Relaxed structures: NaSrRu2O6

One point defect at a time was put into NaSrRu2O6: Na vacancy; Sr-on-Na antisite; Sr vacancy. The perfect cell has 40 atoms. Its lattice was held, and the atoms relaxed.

NaSrRu2O6 (Pmc21), spin-polarized, relaxed in r2SCAN:
{"group": "Pmc2_1", "cell": {"a": 7.763, "b": 5.46, "c": 5.456}, "sites": [["Na", "2a", 0, 0.2455, 0.5004], ["O", "2a", 0, 0.3233, 0.9566], ["O", "2b", 0.5, 0.1935, 0.9741], ["O", "4c", 0.2147, 0.04, 0.2612], ["O", "4c", 0.2811, 0.4677, 0.6891], ["Ru", "4c", 0.2408, 0.2497, 0.9698], ["Sr", "2b", 0.5, 0.2547, 0.4438]]}

NaSrRu2O6 (Pmc21), spin-polarized, relaxed in PBEsol (doubtful):
{"group": "Pmc2_1", "cell": {"a": 7.69, "b": 5.421, "c": 5.43}, "sites": [["Na", "2a", 0, 0.2431, 0.0039], ["O", "2a", 0, 0.3246, 0.5426], ["O", "2b", 0.5, 0.1956, 0.5251], ["O", "4c", 0.2169, 0.036, 0.2427], ["O", "4c", 0.2831, 0.4712, 0.8074], ["Ru", "4c", 0.2408, 0.2503, 0.5294], ["Sr", "2b", 0.5, 0.2539, 0.0545]]}

A neutral Na vacancy in NaSrRu2O6 (Pmc21), 40-atom cell, spin-polarized, relaxed in r2SCAN:
39
Lattice="0 5.4596 5.456 0 -5.4596 5.456 7.7626 0 0" pbc="T T T"
O 1.722 0.186 1.337
O 6.041 0.186 1.337
Na 0 -1.334 2.738
O 3.881 1.087 2.878
Ru 1.865 1.365 2.885
Ru 5.898 1.365 2.885
Sr 3.881 -1.377 3.009
O 0 1.755 2.998
O 1.676 -0.208 4.042
O 6.087 -0.208 4.042
O 2.211 -2.872 4.388
O 5.551 -2.872 4.388
O 2.169 2.563 4.418
O 5.594 2.563 4.418
Na 0 1.344 5.488
Ru 1.861 -1.377 5.618
Ru 5.901 -1.377 5.618
O 3.881 -1.07 5.606
Ru 1.865 4.112 5.622
Ru 5.897 4.112 5.622
O 3.881 4.388 5.591
Sr 3.881 -4.067 5.745
O 0 -1.742 5.678
O 0 3.707 5.694
Sr 3.881 1.391 5.758
O 1.674 0.199 6.776
O 6.089 0.199 6.776
O 2.175 -2.563 7.144
O 5.587 -2.563 7.144
O 2.176 2.893 7.14
O 5.587 2.893 7.14
Na 0 -1.342 8.198
O 3.881 1.067 8.329
Ru 1.86 1.363 8.369
Ru 5.902 1.363 8.369
O 0 1.766 8.37
Sr 3.881 -1.391 8.476
O 1.709 -0.228 9.475
O 6.053 -0.228 9.475

A neutral Na vacancy in NaSrRu2O6 (Pmc21), 40-atom cell, spin-polarized, relaxed in PBEsol (doubtful):
39
Lattice="0 5.421 5.4296 0 -5.421 5.4296 7.6904 0 0" pbc="T T T"
O 1.717 0.097 1.42
O 5.973 0.097 1.42
Na 0 -1.311 2.777
O 3.845 1.073 2.883
Ru 1.834 1.353 2.855
Ru 5.856 1.353 2.855
O 0 1.795 2.928
Sr 3.845 -1.362 2.958
O 1.653 -0.142 4.094
O 6.038 -0.142 4.094
O 2.207 -2.808 4.323
O 5.483 -2.808 4.323
O 2.156 2.61 4.332
O 5.534 2.61 4.332
Na 0 1.286 5.488
O 0 -1.745 5.642
Ru 1.836 -1.385 5.584
Ru 5.855 -1.385 5.584
O 3.845 -1.061 5.567
O 0 3.602 5.643
Ru 1.83 4.092 5.589
Ru 5.86 4.092 5.589
O 3.845 4.377 5.555
Sr 3.845 -4.046 5.685
Sr 3.845 1.38 5.682
O 1.67 0.13 6.808
O 6.02 0.13 6.808
O 2.185 2.815 7.046
O 5.506 2.815 7.046
O 2.198 -2.598 7.057
O 5.493 -2.598 7.057
Na 0 -1.294 8.21
O 3.845 1.056 8.282
Ru 1.836 1.356 8.318
Ru 5.854 1.356 8.318
O 0 1.782 8.317
Sr 3.845 -1.371 8.409
O 1.684 -0.13 9.526
O 6.006 -0.13 9.526

A neutral Sr-on-Na antisite in NaSrRu2O6 (Pmc21), 40-atom cell, spin-polarized, relaxed in r2SCAN:
40
Lattice="0 5.4596 5.456 0 -5.4596 5.456 7.7626 0 0" pbc="T T T"
O 1.795 0.197 1.319
O 5.968 0.197 1.319
Na 0 -1.352 2.754
O 0 1.718 2.817
Ru 1.882 1.358 2.91
Ru 5.881 1.358 2.91
Sr 3.881 -1.37 3.037
O 3.881 1.092 2.957
O 1.661 -0.219 4.028
O 6.101 -0.219 4.028
O 2.156 -2.92 4.44
O 5.607 -2.92 4.44
O 2.102 2.531 4.442
O 5.661 2.531 4.442
Sr 0 -4.129 5.5
Na 0 1.367 5.468
O 3.881 4.363 5.516
Ru 1.884 -1.335 5.618
Ru 5.878 -1.335 5.618
O 3.881 -1.045 5.582
Ru 1.886 4.069 5.617
Ru 5.876 4.069 5.617
O 0 -1.688 5.715
Sr 3.881 1.405 5.743
Sr 3.881 -4.078 5.759
O 0 3.765 5.784
O 1.694 0.234 6.748
O 6.069 0.234 6.748
O 2.188 -2.562 7.141
O 5.575 -2.562 7.141
O 2.225 2.898 7.15
O 5.537 2.898 7.15
Na 0 -1.355 8.175
O 3.881 1.042 8.344
Ru 1.884 1.364 8.321
Ru 5.878 1.364 8.321
O 0 1.768 8.379
Sr 3.881 -1.397 8.466
O 1.634 -0.209 9.497
O 6.129 -0.209 9.497

A neutral Sr-on-Na antisite in NaSrRu2O6 (Pmc21), 40-atom cell, spin-polarized, relaxed in PBEsol (doubtful):
40
Lattice="0 5.421 5.4296 0 -5.421 5.4296 7.6904 0 0" pbc="T T T"
O 1.771 0.181 1.322
O 5.92 0.181 1.322
Na 0 -1.335 2.749
O 0 1.723 2.81
O 3.845 1.085 2.917
Ru 1.87 1.353 2.89
Ru 5.821 1.353 2.89
Sr 3.845 -1.358 3.021
O 1.651 -0.209 4.016
O 6.039 -0.209 4.016
O 2.134 -2.892 4.412
O 5.556 -2.892 4.412
O 2.116 2.531 4.399
O 5.575 2.531 4.399
Sr 0 -4.103 5.473
O 3.845 -1.05 5.545
Na 0 1.339 5.45
O 3.845 4.34 5.494
Ru 1.871 -1.326 5.589
Ru 5.82 -1.326 5.589
Ru 1.872 4.036 5.591
Ru 5.818 4.036 5.591
Sr 3.845 -4.049 5.726
O 0 -1.686 5.699
Sr 3.845 1.388 5.719
O 0 3.709 5.743
O 1.695 0.228 6.724
O 5.995 0.228 6.724
O 2.179 -2.554 7.092
O 5.512 -2.554 7.092
O 2.221 2.865 7.105
O 5.47 2.865 7.105
Na 0 -1.333 8.154
O 3.845 1.042 8.311
Ru 1.872 1.356 8.283
Ru 5.819 1.356 8.283
Sr 3.845 -1.385 8.429
O 0 1.769 8.355
O 1.621 -0.196 9.466
O 6.069 -0.196 9.466

A neutral Sr vacancy in NaSrRu2O6 (Pmc21), 40-atom cell, spin-polarized, relaxed in r2SCAN:
39
Lattice="0 5.4596 5.456 0 -5.4596 5.456 7.7626 0 0" pbc="T T T"
O 1.585 0.178 1.346
O 6.177 0.178 1.346
Na 0 -1.316 2.806
O 3.881 1.171 2.758
Ru 1.899 1.364 2.848
Ru 5.864 1.364 2.848
Sr 3.881 -1.387 2.995
O 0 1.606 3.121
O 1.882 -0.211 4.037
O 5.881 -0.211 4.037
O 2.227 -2.922 4.43
O 5.536 -2.922 4.43
O 2.212 2.586 4.396
O 5.55 2.586 4.396
O 0 -1.693 5.43
Na 0 -4.091 5.467
Na 0 1.377 5.527
Ru 1.899 -1.406 5.614
Ru 5.863 -1.406 5.614
O 0 3.736 5.605
Ru 1.901 4.134 5.616
Ru 5.861 4.134 5.616
O 3.881 4.38 5.644
Sr 3.881 1.362 5.709
O 3.881 -1.109 5.757
O 1.656 0.203 6.765
O 6.107 0.203 6.765
O 2.135 2.907 7.148
O 5.627 2.907 7.148
O 1.932 -2.496 7.206
O 5.83 -2.496 7.206
O 3.881 1.064 8.197
Na 0 -1.386 8.261
Sr 3.881 -1.419 8.421
Ru 1.899 1.362 8.374
Ru 5.863 1.362 8.374
O 0 1.74 8.486
O 1.708 -0.219 9.478
O 6.055 -0.219 9.478

A neutral Sr vacancy in NaSrRu2O6 (Pmc21), 40-atom cell, spin-polarized, relaxed in PBEsol (doubtful):
39
Lattice="0 5.421 5.4296 0 -5.421 5.4296 7.6904 0 0" pbc="T T T"
O 1.669 0.15 1.369
O 6.021 0.15 1.369
Na 0 -1.327 2.789
Ru 1.884 1.358 2.837
Ru 5.807 1.358 2.837
O 3.845 1.11 2.92
O 0 1.699 2.927
Sr 3.845 -1.357 2.983
O 1.724 -0.178 4.057
O 5.967 -0.178 4.057
O 2.153 -2.853 4.357
O 5.537 -2.853 4.357
O 2.146 2.584 4.363
O 5.544 2.584 4.363
Na 0 -4.104 5.473
Na 0 1.33 5.484
O 0 -1.732 5.606
Ru 1.888 -1.412 5.59
Ru 5.802 -1.412 5.59
O 3.845 -1.051 5.587
O 0 3.718 5.646
Ru 1.884 4.113 5.592
Ru 5.806 4.113 5.592
O 3.845 4.314 5.563
Sr 3.845 1.388 5.68
O 1.702 0.16 6.771
O 5.989 0.16 6.771
O 2.104 -2.544 7.111
O 5.586 -2.544 7.111
O 2.168 2.854 7.079
O 5.523 2.854 7.079
Na 0 -1.341 8.178
O 3.845 1.068 8.206
Ru 1.882 1.36 8.334
Ru 5.808 1.36 8.334
Sr 3.845 -1.366 8.407
O 0 1.725 8.353
O 1.666 -0.187 9.463
O 6.024 -0.187 9.463
